Relaxed surfaces of V7Gd7HfSiO32 (Fmm2)

Miller indices refer to the conventional cell with roughly a = 14.2 Å, b = 14.3 Å, c = 12.7 Å. A slab's termination, or an adsorbate's site, needn't be the most stable one. Unless it was free, the lattice is the bulk crystal's, which may come from another functional.

A (110) slab (21 Gd, 3 Hf, 96 O, 3 Si and 21 V atoms, net moment 21 μB), relaxed in r2SCAN with the first 88 atoms held:
144
Lattice="10.1927 0 0 0 12.5214 0 0 0 32.6556" pbc="T T F"
O 8.783 8.993 11.919
O 6.794 7.022 12.048
O 1.545 3.558 12.113
O 3.411 12.005 12.125
O 6.6 0.37 12.241
O 3.514 5.641 12.23
O 1.632 9.819 12.201
O 8.298 2.732 12.4
O 0.814 1.071 12.783
O 4.065 2.019 12.786
O 9.28 5.178 12.784
O 5.917 4.957 12.917
O 0.955 7.332 12.925
O 5.951 10.118 12.883
O 9.158 11.439 12.905
O 4.242 7.865 12.965
Gd 10.144 3.125 13.778
Hf 5.048 3.276 13.778
V 5.048 6.245 13.778
V 10.144 6.258 13.778
Si 5.048 9.103 13.778
Gd 10.144 9.386 13.778
Gd 5.048 12.326 13.778
V 10.144 12.519 13.778
O 4.178 4.957 14.639
O 9.14 7.332 14.631
O 5.853 7.865 14.591
O 4.144 10.118 14.673
O 0.937 11.439 14.651
O 9.281 1.071 14.773
O 6.03 2.019 14.77
O 0.815 5.178 14.772
O 1.797 2.732 15.156
O 3.496 0.37 15.315
O 6.581 5.641 15.326
O 8.55 3.558 15.443
O 8.463 9.819 15.356
O 6.685 12.005 15.431
O 3.301 7.022 15.508
O 1.312 8.993 15.637
V 2.642 1.619 16.161
Gd 2.569 10.971 16.233
V 7.552 4.633 16.307
Gd 7.547 7.754 16.301
V 7.591 10.893 16.346
Gd 7.596 1.493 16.351
Gd 2.381 4.71 16.419
V 2.308 7.88 16.492
O 3.638 2.732 17.015
O 1.649 0.762 17.145
O 8.458 5.745 17.221
O 6.592 9.819 17.209
O 6.679 3.558 17.297
O 1.455 6.63 17.337
O 8.562 11.902 17.326
O 3.153 8.993 17.496
O 5.862 7.332 17.879
O 9.113 8.28 17.882
O 4.135 11.439 17.88
O 6.002 1.071 18.021
O 0.806 3.858 17.979
O 4.013 5.178 18.001
O 0.772 11.218 18.013
O 9.29 1.604 18.061
Si 10.095 2.842 18.874
Gd 4.999 3.125 18.874
Gd 10.095 6.065 18.874
V 4.999 6.258 18.874
Gd 4.999 9.386 18.874
Hf 10.095 9.537 18.874
V 4.999 12.519 18.874
V 10.095 12.505 18.874
O 3.995 1.071 19.727
O 0.708 1.604 19.687
O 5.985 5.178 19.747
O 9.226 11.218 19.735
O 9.192 3.858 19.769
O 4.136 7.332 19.869
O 0.885 8.28 19.866
O 5.863 11.439 19.868
O 6.845 8.993 20.253
O 8.543 6.63 20.411
O 1.436 11.902 20.422
O 3.318 3.558 20.452
O 1.54 5.745 20.527
O 3.405 9.819 20.539
O 8.349 0.762 20.604
O 6.36 2.732 20.733
O 9.656 8.255 7.579
O 0.572 11.748 7.879
O 9.342 1.448 8.102
O 0.279 4.151 8.122
Hf 0.185 9.716 8.526
Gd 0.09 6.379 8.722
Si 9.886 2.885 8.9
V 10.035 0.157 9.1
O 9.168 10.931 9.536
O 1.097 8.417 9.634
O 0.752 1.833 9.691
O 8.739 3.445 9.873
O 8.559 6.565 10.099
O 6.901 9.015 10.145
O 3.381 3.541 10.307
O 1.726 5.864 10.266
O 1.429 12.007 10.297
O 8.453 0.566 10.403
O 3.426 9.842 10.356
O 6.31 2.711 10.797
V 7.769 7.9 11.023
V 2.546 4.641 11.212
V 2.476 10.913 11.199
Gd 2.449 1.56 11.276
Gd 7.647 4.714 11.257
Gd 2.512 7.82 11.323
Gd 7.608 10.937 11.312
V 7.452 1.643 11.373
Gd 2.312 1.465 21.326
Gd 7.651 4.698 21.319
V 7.644 7.846 21.273
Gd 2.403 7.737 21.412
V 2.448 10.929 21.425
Gd 7.598 11.153 21.404
V 2.472 4.653 21.462
V 7.339 1.629 21.625
O 6.66 6.868 22.147
O 8.575 9.008 22.191
O 3.316 12.098 22.222
O 3.409 5.722 22.303
O 6.531 0.38 22.4
O 1.56 3.488 22.398
O 1.601 9.808 22.44
O 8.232 2.77 22.604
O 9.12 5.251 23.018
O 0.848 1.01 23.059
O 0.971 7.3 23.176
O 9.012 11.463 23.174
Gd 10.061 3.125 23.86
Gd 10.085 9.386 23.852
V 10.073 6.262 24.068
V 10.077 12.513 24.099
O 9.26 7.496 24.892
O 0.669 11.284 24.949
O 9.381 1.224 25.014
O 0.561 5.019 24.992
